Relaxed structures: amorphous SiO2/HfO2 with an oxide layer of 75% In and 25% Nb

Each slab has the added oxide between SiO2 below and HfO2 above. Learned potentials melted, quenched and relaxed it. DFT then relaxed only its middle, for up to 12 steps.

A slab (Hf24In6Nb2O110Si24), relaxed in r2SCAN:
166
Lattice="10.5 0 0 0 10.5 0 0 0 29" pbc="T T F"
O 3.78 10.468 5.128
O 1.109 0.936 5.206
O 9.047 0.356 5.417
O 6.567 9.819 5.386
O 8.426 7.992 5.545
Si 2.573 0.771 5.887
Si 8.095 9.594 5.918
Si 10.237 1.318 6.041
O 6.473 6.124 6.043
O 10.096 2.97 6.051
Si 5.128 10.182 6.052
O 3.135 2.263 6.226
O 8.878 5.301 6.29
Si 7.968 6.648 6.4
O 5.051 3.951 6.571
O 5.435 1.147 6.734
O 4.681 8.892 6.937
Si 4.541 2.48 7.022
Si 9.962 4.317 7.014
Si 5.628 5.337 7.194
O 0.673 5.413 7.293
O 2.347 10.496 7.323
O 8.275 9.634 7.531
O 10.433 0.871 7.596
O 2.32 7.533 7.712
O 4.578 6.407 7.802
O 7.896 7.128 7.969
Si 3.906 7.888 7.95
Si 0.96 6.769 8.187
O 10.276 7.886 8.175
Si 1.273 0.52 8.427
O 6.603 4.826 8.392
O 9.624 3.639 8.46
Si 8.754 8.41 8.483
O 4.354 2.448 8.628
O 1.868 1.867 9.159
O 4.176 8.338 9.464
O 1.336 9.874 9.58
O 0.934 6.242 9.697
Si 3.295 2.252 9.844
Si 9.193 3.401 9.984
Si 6.718 5.031 10.004
O 8.552 8.733 10.033
O 7.652 3.74 10.344
O 7.248 6.499 10.441
O 9.676 1.915 10.493
O 5.327 4.903 10.83
O 9.99 4.476 10.856
O 3.067 6.302 10.916
O 6.141 9.015 10.932
O 3.835 1.193 10.987
Si 7.474 8.023 11.026
Si 4.6 8.526 11.013
O 3.142 3.397 11.05
Si 1.504 6.596 11.141
Si 1.729 9.578 11.144
O 1.1 8.124 11.52
O 3.299 9.316 11.596
Si 4.282 5.695 11.775
O 1.027 0.35 11.898
Si 10.36 1.497 11.912
O 4.936 7.225 12.09
Si 3.813 2.341 12.215
Si 0.017 4.421 12.359
O 1.106 5.624 12.374
O 7.97 7.898 12.529
O 0.475 2.858 12.601
O 5.303 2.554 12.804
O 9.173 0.906 12.86
O 3.973 5.03 13.191
O 9.374 4.812 13.404
O 3.025 2.209 13.661
In 6.507 7.205 13.764
O 10.467 9.183 14.52
Nb 9.498 0.207 14.593
O 6.068 8.952 14.591
Hf 4.931 2.667 14.776
O 7.681 5.892 14.94
O 1.028 4.694 15.038
In 3.171 5.613 15.023
O 0.227 1.332 15.226
Nb 9.668 5.227 15.252
O 5.268 6.272 15.335
In 1.691 2.705 15.396
O 5.095 0.935 15.567
O 6.237 3.804 15.72
O 8.15 0.153 15.916
O 3.489 3.694 15.882
O 2.651 7.359 15.855
Si 6.488 5.371 15.958
O 9.024 3.8 16.128
O 9.783 6.934 16.12
In 0.859 8.328 16.153
Hf 6.159 9.908 16.157
O 7.137 5.688 17.444
O 2.012 2.126 17.511
O 4.812 9.223 17.617
O 7.362 8.982 17.717
O 2.062 9.182 17.664
O 1.987 5.327 17.765
O 9.938 9.005 17.804
O 7.348 1.882 17.883
O 9.848 1.891 17.935
O 4.565 5.46 17.863
In 3.314 7.257 17.944
O 4.566 2.062 18.005
In 3.344 0.339 18.113
Hf 8.67 7.253 18.148
Hf 8.585 0.247 18.221
Hf 8.628 3.554 18.166
Hf 3.329 3.777 18.174
O 9.64 5.421 18.158
Hf 0.762 1.986 19.39
Hf 5.969 1.988 19.413
Hf 0.767 5.458 19.374
Hf 5.909 5.538 19.367
Hf 0.787 9.043 19.43
Hf 5.957 8.981 19.408
O 7.089 3.848 19.452
O 7.153 7.201 19.521
O 1.799 7.272 19.465
O 7.15 0.169 19.646
O 1.859 0.304 19.636
O 1.899 3.672 19.652
O 9.85 3.616 19.847
O 4.616 7.332 19.776
O 9.818 7.356 19.82
O 4.654 0.186 19.867
O 9.835 0.185 19.85
O 4.601 3.804 19.866
O 0.501 1.995 21.511
O 5.754 1.995 21.517
O 0.504 5.491 21.509
O 5.753 5.496 21.517
O 0.503 8.992 21.511
O 5.757 8.992 21.515
O 3.228 1.997 21.713
O 8.474 1.996 21.705
O 3.227 5.498 21.712
O 8.476 5.498 21.704
O 3.226 8.999 21.713
O 8.478 8.996 21.705
Hf 4.342 0.247 22.004
Hf 9.591 0.247 21.993
Hf 4.343 3.749 22.002
Hf 9.591 3.747 21.991
Hf 4.34 7.249 22.003
Hf 9.592 7.247 21.992
Hf 1.755 1.996 23.097
Hf 7.008 1.994 23.099
Hf 1.754 5.494 23.098
Hf 7.01 5.497 23.099
Hf 1.753 8.995 23.099
Hf 7.01 8.993 23.099
O 0.462 0.246 23.466
O 2.902 0.247 23.528
O 5.716 0.245 23.474
O 8.157 0.245 23.52
O 0.461 3.747 23.465
O 2.903 3.747 23.525
O 5.715 3.749 23.474
O 8.155 3.747 23.517
O 0.461 7.247 23.466
O 2.901 7.247 23.526
O 8.158 7.245 23.522
O 5.714 7.251 23.473

A slab (Hf24In6Nb2O110Si24), relaxed in r2SCAN:
166
Lattice="10.5 0 0 0 10.5 0 0 0 29" pbc="T T F"
O 0.8 4.905 5.24
O 2.121 7.28 5.224
O 3.674 9.359 5.529
O 4.831 1.484 5.633
O 0.813 2.128 5.585
O 10.127 7.461 5.595
O 3.021 3.514 5.701
Si 0.868 6.426 5.808
O 6.137 9.443 5.864
Si 1.425 3.586 5.988
O 0.05 10.174 5.998
Si 4.831 10.38 6.107
Si 3.241 7.932 6.196
Si 4.372 2.923 6.389
O 5.405 4.219 6.374
O 4.287 6.705 6.38
Si 9.913 8.779 6.548
O 6.742 6.724 6.617
Si 0.687 0.964 6.735
O 8.355 8.876 6.778
Si 6.857 8.357 6.86
Si 5.452 5.758 6.987
O 1.055 6.288 7.426
O 2.126 0.716 7.478
O 1.073 3.748 7.564
O 2.691 8.242 7.713
O 4.603 10.493 7.7
O 4.023 2.496 7.932
O 10.264 1.556 7.959
O 0.096 8.623 8.011
Si 3.498 0.993 8.33
Si 1.317 7.613 8.316
O 6.269 8.581 8.346
O 5.309 5.519 8.594
Si 0.381 2.865 8.718
O 9.685 3.677 9.424
Si 7 8.656 9.792
O 8.075 9.889 9.794
O 3.394 0.847 9.918
O 1.455 2.53 9.893
O 1.368 7.188 9.864
Si 4.631 6.018 10.003
O 7.779 7.211 10.024
O 3.919 7.482 10.06
O 3.434 5.049 10.523
O 8.151 1.92 10.672
Si 8.901 3.377 10.791
Si 2.54 1.826 10.881
Si 2.522 7.725 10.885
Si 8.625 0.352 10.95
O 5.983 8.918 10.991
O 10.2 0.056 11.096
O 8.041 4.695 11.072
O 5.779 5.918 11.138
Si 7.38 6.169 11.215
O 2.042 9.247 11.159
O 3.517 2.841 11.662
Si 3.11 4.377 11.954
Si 1.021 10.189 11.978
O 1.817 1.088 12.114
O 9.848 3.055 12.068
O 1.517 4.46 12.344
O 2.607 7.014 12.319
O 7.951 0.071 12.434
O 7.713 6.918 12.618
In 6.514 8.921 12.907
Si 0.262 3.85 13.129
O 3.885 4.88 13.291
O 5.21 0.464 13.365
In 7.078 1.646 13.351
O 0.648 9.613 13.422
O 6.779 3.575 13.633
O 9.764 4.872 13.928
O 5.003 7.908 14.014
Hf 3.401 6.837 14.133
O 0.641 2.882 14.399
In 8.695 6.882 14.463
In 5.264 4.142 14.795
O 7.498 8.642 14.778
Si 4.913 0.874 14.916
Si 0.914 8.943 14.887
O 2.37 8.231 14.992
O 4.051 2.302 15.137
O 10.378 7.751 15.106
O 6.531 0.983 15.352
Nb 9.552 3.877 15.747
O 4.264 5.67 15.711
O 8.166 5.339 15.821
O 8.542 2.34 15.898
In 5.779 8.517 15.896
O 4.327 10.252 15.923
O 0.869 10.177 15.983
Hf 2.002 2.948 16.053
O 0.917 4.71 16.103
O 0.325 2.385 16.995
Hf 7.653 0.867 17.164
O 6.055 7.06 17.409
O 2.577 1.527 17.499
O 3.008 4.011 17.481
O 9.363 7.104 17.633
O 6.245 9.72 17.61
O 5.855 1.726 17.658
O 9.388 4.409 17.703
O 6.084 4.464 17.654
O 2.581 6.747 17.693
O 9.443 10.258 17.743
Nb 0.88 0.269 17.831
In 0.665 5.912 17.831
Hf 4.316 5.694 17.85
O 2.529 9.639 17.92
Hf 4.308 0.406 18.03
Hf 7.767 5.765 17.952
O 8.038 2.035 18.765
Hf 6.067 3.115 19.146
Hf 2.59 2.997 19.215
Hf 9.735 3.064 19.211
Hf 2.546 8.123 19.241
Hf 6.132 8.373 19.234
Hf 9.428 8.484 19.158
O 0.813 1.776 19.347
O 4.397 7.164 19.353
O 0.716 7.285 19.448
O 4.247 1.887 19.479
O 0.891 4.399 19.539
O 7.719 7.142 19.464
O 0.692 9.742 19.539
O 4.311 4.45 19.608
O 7.786 4.436 19.647
O 4.431 9.698 19.636
O 7.778 9.664 19.721
O 2.564 3.308 21.288
O 6.061 3.309 21.29
O 9.563 3.304 21.292
O 2.563 8.556 21.304
O 6.062 8.557 21.304
O 9.562 8.553 21.303
O 2.564 0.582 21.491
O 6.066 0.582 21.494
O 9.564 0.577 21.496
O 2.563 5.834 21.489
O 6.069 5.834 21.494
O 9.566 5.832 21.49
Hf 0.814 4.719 21.774
Hf 4.314 4.722 21.774
Hf 7.816 4.72 21.777
Hf 0.815 9.967 21.788
Hf 4.314 9.969 21.788
Hf 7.813 9.967 21.79
Hf 2.565 2.058 22.873
Hf 6.065 2.058 22.875
Hf 9.565 2.053 22.876
Hf 2.565 7.301 22.883
Hf 6.066 7.303 22.885
Hf 9.566 7.3 22.883
O 0.817 3.348 23.245
O 4.311 3.35 23.245
O 7.81 3.346 23.247
O 0.815 0.91 23.306
O 4.315 0.911 23.304
O 7.815 0.908 23.309
O 0.814 6.154 23.305
O 4.314 6.155 23.303
O 7.82 6.154 23.308
O 0.815 8.595 23.259
O 4.313 8.595 23.259
O 7.81 8.594 23.261

A slab (Hf24In6Nb2O110Si24), relaxed in r2SCAN:
166
Lattice="10.5 0 0 0 10.5 0 0 0 29" pbc="T T F"
O 8.537 1.519 5.134
O 7.318 6.586 5.236
O 7.627 9.33 5.171
O 8.149 4.062 5.409
O 9.685 7.836 5.366
O 0.241 3.421 5.477
O 1.026 5.926 5.641
Si 9.214 2.897 5.793
O 5.529 4.662 5.781
Si 8.112 7.9 5.801
Si 7.677 0.293 5.865
O 2.837 4.144 6.028
Si 7.079 5.138 5.971
Si 0.442 7.311 6.219
O 6.146 0.677 6.298
Si 1.261 4.443 6.278
O 1.574 8.473 6.485
Si 4.309 4.074 6.707
O 4.557 2.524 7.019
O 8.451 0.153 7.283
O 9.367 2.627 7.391
O 7.882 7.853 7.422
Si 5.653 1.527 7.618
O 7.405 5.312 7.562
O 10.353 6.924 7.67
O 3.285 7.091 7.783
O 0.984 4.418 7.898
Si 2.449 8.462 7.868
O 4.376 4.827 8.141
Si 8.473 1.536 8.151
O 7.002 2.208 8.221
O 3.362 9.729 8.216
Si 7.291 6.694 8.411
O 5.745 7.101 8.559
Si 4.351 6.326 8.717
O 5.008 0.928 8.941
Si 0.048 7.568 9.148
O 1.466 8.35 9.161
O 9.148 0.966 9.494
Si 0.67 4.69 9.476
O 9.48 8.695 9.587
Si 4.003 10.354 9.557
O 0.134 6.171 9.949
O 7.865 6.567 9.93
O 10.023 3.701 10.077
O 2.665 0.405 10.267
O 2.032 4.483 10.317
O 3.965 6.252 10.276
Si 9.196 10.101 10.361
O 4.99 9.433 10.485
O 7.722 9.917 11.04
Si 2.955 5.432 11.261
O 0.04 10.309 11.292
Si 1.641 0.113 11.475
Si 9.344 3.605 11.547
Si 6.142 10.041 11.514
Si 7.903 6.402 11.57
O 8.451 2.296 11.749
O 5.664 1.036 11.796
O 8.301 4.837 11.862
O 2.023 6.611 11.944
O 6.411 6.663 12.193
O 2.269 9.337 12.24
O 1.754 1.523 12.26
O 9.014 7.308 12.338
O 3.712 4.552 12.35
In 6.673 2.518 12.652
O 0.05 3.575 12.678
Si 2.472 7.865 12.85
O 6.085 9.166 12.885
O 4.018 7.598 13.232
Si 0.914 2.371 13.322
Si 5.654 7.652 13.272
O 1.411 7.886 14.136
O 0.071 1.284 14.2
O 5.607 3.372 14.187
In 9.752 7.617 14.172
In 3.669 4.084 14.324
O 7.431 1.813 14.518
O 1.908 2.919 14.508
O 6.079 7.233 14.764
In 8.819 0.435 14.851
O 8.409 8.97 14.987
O 2.526 5.588 15.127
Nb 6.235 2.574 15.937
Nb 1.895 7.002 15.996
In 1.214 1.616 16.095
O 10.378 7.161 16.135
O 5.763 0.778 16.236
In 6.843 8.246 16.311
O 4.475 3.555 16.357
O 2.898 0.621 16.481
O 3.315 8.088 16.453
O 9.828 0.759 16.627
O 7.795 3.53 16.559
O 7.574 6.595 17.572
Hf 4.316 0.473 17.76
O 0.627 2.857 17.762
O 2.155 6.296 17.799
O 5.497 8.994 17.833
O 8.106 9.261 17.906
Hf 9.185 3.869 17.96
O 5.81 2.373 18.07
O 4.974 5.783 18.248
O 0.213 9.071 18.184
O 10.145 5.635 18.286
Hf 9.323 7.47 18.271
Hf 4.291 3.813 18.417
Hf 3.908 7.569 18.395
Hf 9.44 0.222 18.48
O 8.735 2.108 18.728
O 3.262 1.976 18.775
O 3.175 9.566 18.817
O 7.819 4.269 19.39
O 2.641 4.251 19.548
Hf 6.661 5.93 19.468
Hf 1.488 2.505 19.585
Hf 1.261 5.748 19.604
Hf 6.711 9.242 19.606
Hf 6.95 2.181 19.716
Hf 1.499 9.086 19.716
O 5.476 0.492 19.924
O 0.513 0.564 19.905
O 7.936 7.518 19.869
O 7.999 0.272 19.991
O 2.609 7.37 19.958
O 5.439 3.927 20.099
O 0.145 3.97 20.135
O 0.076 7.477 20.088
O 5.346 7.606 20.054
O 6.549 2.256 21.73
O 6.547 5.76 21.733
O 6.546 9.267 21.729
O 1.301 2.251 21.751
O 1.3 5.756 21.754
O 1.301 9.258 21.753
O 4.02 2.258 21.934
O 9.274 2.253 21.939
O 4.017 5.76 21.931
O 9.274 5.757 21.941
O 4.017 9.259 21.932
O 9.274 9.256 21.936
Hf 5.137 0.509 22.213
Hf 10.392 0.505 22.233
Hf 5.135 4.01 22.214
Hf 10.389 4.005 22.236
Hf 5.134 7.511 22.212
Hf 10.39 7.507 22.235
Hf 2.556 2.256 23.333
Hf 7.797 2.254 23.319
Hf 2.556 5.757 23.334
Hf 7.797 5.758 23.32
Hf 2.556 9.257 23.334
Hf 7.797 9.258 23.318
O 1.261 0.509 23.71
O 6.504 0.514 23.69
O 1.259 4.006 23.71
O 3.703 4.009 23.748
O 6.504 4.011 23.687
O 1.26 7.508 23.71
O 3.704 7.507 23.75
O 6.504 7.516 23.683
O 3.705 0.506 23.751
O 8.947 0.504 23.752
O 8.943 4.004 23.751
O 8.944 7.508 23.753

A slab (Hf24In6Nb2O110Si24), relaxed in r2SCAN:
166
Lattice="10.5 0 0 0 10.5 0 0 0 29" pbc="T T F"
O 0.289 7.352 5.157
O 8.168 8.371 5.156
O 7.539 0.433 5.316
O 5.524 9.154 5.287
O 8.546 5.795 5.365
O 2.95 8.216 5.362
O 7.878 3.098 5.691
Si 9.219 7.242 5.69
Si 7.068 9.426 5.758
O 3.415 0.221 6.018
Si 4.06 9.236 6.017
O 9.895 1.526 6.085
O 10.325 4.081 6.062
Si 1.636 7.568 6.084
Si 8.265 1.59 6.193
O 1.94 2.366 6.211
Si 8.732 4.411 6.184
Si 0.412 2.685 6.627
O 2.099 6.208 6.857
Si 2.875 1.327 7.062
O 9.375 7.399 7.308
O 1.203 8.597 7.274
O 7.112 9.356 7.389
O 4.313 8.902 7.568
O 4.19 2.051 7.708
O 8.316 4.594 7.728
O 7.849 1.303 7.772
O 9.588 9.929 8.021
Si 10.303 8.498 8.071
O 1.874 0.763 8.252
O 0.317 2.795 8.256
O 5.764 4.244 8.257
O 3.12 4.274 8.282
Si 2.657 5.803 8.331
Si 8.041 10.284 8.357
Si 4.426 3.384 8.61
O 3.954 6.67 8.787
Si 7.17 4.741 8.861
Si 4.038 8.246 9.023
Si 1.068 1.732 9.301
O 6.99 6.275 9.413
O 1.601 6.146 9.512
O 0.033 8.169 9.623
O 2.668 8.595 9.83
O 7.634 10.221 9.874
O 5.332 8.358 10.001
O 7.549 3.785 10.086
O 4.574 3.052 10.161
O 0.119 0.853 10.296
Si 1.41 7.595 10.279
O 2.092 2.392 10.381
Si 6.286 7.166 10.572
Si 3.437 2.673 11.246
O 7.466 8.046 11.35
Si 7.627 9.666 11.377
O 8.78 2.086 11.566
Si 7.787 3.332 11.6
Si 9.868 0.948 11.731
O 5.68 6.218 11.751
O 1.242 7.477 11.838
O 4.121 1.34 11.963
O 9.067 10.036 12.071
O 6.417 10.462 12.092
O 6.409 2.716 12.248
O 3.22 3.832 12.31
O 8.409 4.518 12.468
Si 5.66 1.323 12.553
O 0.266 1.312 13.034
In 4.22 5.327 13.164
In 7.426 6.045 13.2
In 1.414 7.922 13.789
O 2.03 9.886 13.906
O 5.427 1.175 14.148
O 2.974 6.644 14.109
O 7.106 7.757 14.195
O 5.819 5.387 14.469
In 3.858 10.381 14.525
Nb 0.795 0.993 14.834
O 10.111 7.424 14.759
O 7.724 0.305 15.02
In 8.601 8.976 14.966
O 2.684 1.44 15.337
O 10.37 10.094 15.481
O 3.109 4.024 15.602
O 8.375 5.743 15.69
O 0.546 5.207 15.941
O 0.346 2.369 15.99
Si 9.862 6.301 15.998
Hf 6.473 6.594 15.98
Nb 6.494 1.141 16.093
In 2.681 6.004 16.094
O 4.937 9.901 16.159
Si 3.388 2.623 16.299
O 4.91 2.196 16.468
O 7.515 2.62 16.555
O 4.56 7.028 16.568
O 2.097 8.047 16.567
O 7.517 8.265 16.654
Hf 0.793 3.691 17.526
O 9.99 7.116 17.451
Hf 4.012 8.711 17.529
O 2.662 2.507 17.773
O 6.55 5.556 17.791
O 6.646 0.316 17.868
O 2.394 10.214 17.878
O 2.144 5.189 17.98
Hf 7.523 3.755 18.232
O 9.522 4.478 18.157
Hf 0.911 8.688 18.165
O 9.587 9.848 18.263
Hf 7.665 9.026 18.468
O 5.68 8.219 18.779
O 0.545 2.163 18.998
O 5.807 3.05 19.029
O 2.912 7.968 19.051
Hf 2.419 1.044 19.312
O 8.179 2.205 19.364
Hf 9.612 6.088 19.509
Hf 9.639 0.883 19.639
Hf 6.136 6.386 19.61
O 8.032 7.457 19.609
Hf 6.173 1.284 19.653
Hf 2.422 6.179 19.684
O 0.609 7.458 19.699
O 4.31 0.429 19.851
O 7.75 5.014 20.078
O 4.343 5.504 20.06
O 0.937 10.313 20.083
O 0.771 4.979 20.17
O 7.757 10.312 20.153
O 2.575 1.047 21.757
O 6.071 1.044 21.755
O 9.574 1.042 21.755
O 2.567 6.296 21.751
O 6.074 6.293 21.753
O 9.576 6.293 21.753
O 2.572 3.769 21.946
O 6.074 3.768 21.947
O 9.574 3.764 21.942
O 2.574 9.021 21.948
O 6.073 9.017 21.945
O 9.574 9.017 21.944
Hf 0.822 4.887 22.235
Hf 4.323 4.885 22.234
Hf 7.825 4.884 22.235
Hf 0.825 10.137 22.238
Hf 4.324 10.138 22.239
Hf 7.824 10.135 22.237
Hf 2.573 2.302 23.339
Hf 6.073 2.3 23.338
Hf 9.574 2.3 23.337
Hf 2.572 7.55 23.335
Hf 6.073 7.55 23.335
Hf 9.574 7.549 23.336
O 0.824 1.009 23.71
O 4.324 1.01 23.712
O 7.823 1.008 23.707
O 0.823 6.258 23.709
O 4.319 6.26 23.702
O 7.825 6.258 23.705
O 0.821 3.451 23.764
O 4.323 3.452 23.764
O 7.825 3.451 23.765
O 0.822 8.7 23.765
O 4.324 8.7 23.765
O 7.823 8.699 23.764

A slab (Hf24In6Nb2O110Si24), relaxed in r2SCAN:
166
Lattice="10.5 0 0 0 10.5 0 0 0 29" pbc="T T F"
O 8.62 4.161 5.104
O 5.714 4.137 5.296
O 0.747 5.16 5.262
O 2.702 7.331 5.389
O 5.277 7.773 5.576
O 3.892 2.138 5.724
O 7.341 6.293 5.713
Si 7.195 4.681 5.774
Si 10.064 4.243 5.923
O 3.81 9.864 5.901
O 3.202 4.806 6.012
Si 2.022 5.938 5.979
Si 4.367 3.67 6.146
Si 3.845 8.242 6.144
O 0.061 2.708 6.273
Si 6.628 7.547 6.429
O 7.486 8.92 6.362
O 9.301 0.423 6.542
Si 3.911 0.792 6.682
Si 8.727 9.537 7.193
O 7.202 4.192 7.312
O 9.757 8.275 7.275
Si 9.943 1.676 7.397
O 9.688 4.899 7.375
O 1.394 6.51 7.361
O 2.667 0.768 7.692
O 5.21 1.019 7.678
O 4.679 3.568 7.736
O 3.847 7.892 7.747
O 6.277 7.185 7.996
Si 0.535 7.675 8.082
Si 8.517 4.153 8.232
O 8.979 2.593 8.348
O 1.433 8.998 8.325
O 0.371 0.977 8.528
O 8.257 10.079 8.643
Si 1.675 0.043 8.729
Si 5.148 2.332 8.664
Si 4.896 7.31 8.854
O 10.395 7.032 9.404
O 6.498 2.743 9.47
O 3.853 2.375 9.712
O 8.53 4.964 9.652
O 4.567 5.973 9.688
O 5.063 8.553 9.844
O 2.396 0.023 10.162
Si 9.517 6.089 10.332
Si 8.446 10.076 10.289
O 5.692 0.648 10.443
O 8.295 1.135 10.676
Si 6.822 1.783 10.758
Si 5.595 9.599 10.905
O 9.893 9.583 10.869
Si 3.173 2.799 11.109
O 1.562 3.17 11.136
O 7.207 9.296 11.088
O 0.077 5.304 11.249
Si 4.695 5.554 11.289
O 8.558 6.979 11.29
O 3.945 4.125 11.622
Si 2.936 10.476 11.691
O 6.211 5.497 11.783
O 4.338 9.666 11.971
O 3.231 1.518 12.127
Si 0.56 4.024 12.098
O 3.851 6.67 12.094
O 6.671 2.492 12.165
In 7.635 4.239 12.449
Si 0.08 9.514 12.386
O 1.687 9.767 12.454
O 9.695 3.221 12.57
Si 8.832 7.323 12.862
O 10.34 7.961 12.903
O 9.791 0.004 13.342
O 1.304 4.552 13.454
O 8.701 5.833 13.537
In 2.631 6.122 13.545
O 7.889 8.268 13.784
In 10.029 1.813 14.129
O 7.187 3.786 14.604
O 2.821 7.816 14.706
O 1.334 2.139 14.995
O 3.093 4.97 15.279
O 5.467 9.035 15.301
O 10.023 4.256 15.466
Hf 8.351 5.262 15.485
Hf 7.283 8.328 15.645
O 8.696 1.561 15.749
O 6.504 6.45 15.663
Hf 1.404 3.835 15.83
Nb 6.924 2.417 15.945
Nb 3.706 8.881 15.869
O 2.644 10.403 15.932
O 5.67 1.134 16.058
In 4.884 5.415 16.246
O 8.891 7.083 16.301
O 5.929 3.652 17.043
O 3.87 7.563 17.298
O 7.703 9.526 17.388
O 8.253 4.775 17.517
Hf 2.329 0.767 17.712
O 1.384 2.589 17.682
O 0.728 5.009 17.705
O 0.52 10.318 17.72
In 9.236 0.815 17.803
O 7.452 1.914 17.849
O 3.783 4.916 17.831
O 0.749 7.575 17.839
O 4.202 10.022 17.827
Hf 9.643 6.311 18.038
Hf 5.577 1.053 18.24
In 2.376 6.309 18.261
O 3.841 2.049 18.377
O 9.465 2.491 19.175
Hf 7.635 3.647 19.19
O 6.009 7.69 19.16
Hf 0.569 3.67 19.273
Hf 4.401 3.797 19.342
Hf 4.295 8.649 19.307
Hf 7.601 8.841 19.333
Hf 0.639 8.982 19.295
O 9.238 7.683 19.389
O 2.265 10.369 19.635
O 5.97 2.452 19.665
O 6.035 4.943 19.749
O 9.495 4.997 19.741
O 2.512 7.784 19.705
O 5.955 10.214 19.745
O 9.34 10.193 19.741
O 2.406 4.657 19.837
O 0.678 3.801 21.407
O 4.177 3.806 21.405
O 7.685 3.801 21.407
O 0.682 9.05 21.415
O 7.69 9.049 21.416
O 4.181 9.054 21.412
O 0.677 1.078 21.61
O 4.179 1.08 21.604
O 7.682 1.076 21.609
O 0.68 6.328 21.608
O 4.181 6.332 21.6
O 7.682 6.329 21.604
Hf 2.431 5.218 21.888
Hf 5.93 5.219 21.888
Hf 9.431 5.216 21.893
Hf 2.428 10.466 21.897
Hf 5.929 10.467 21.896
Hf 9.431 10.464 21.901
Hf 0.678 2.555 22.995
Hf 4.178 2.556 22.989
Hf 7.68 2.553 22.993
Hf 0.681 7.801 22.999
Hf 4.183 7.802 22.994
Hf 7.684 7.8 22.998
O 2.429 1.41 23.419
O 5.927 1.409 23.417
O 9.428 1.407 23.423
O 5.927 3.849 23.359
O 9.429 3.849 23.368
O 2.428 3.851 23.363
O 2.435 6.655 23.416
O 5.931 6.656 23.416
O 9.43 6.654 23.421
O 2.43 9.098 23.371
O 5.932 9.098 23.368
O 9.434 9.096 23.378
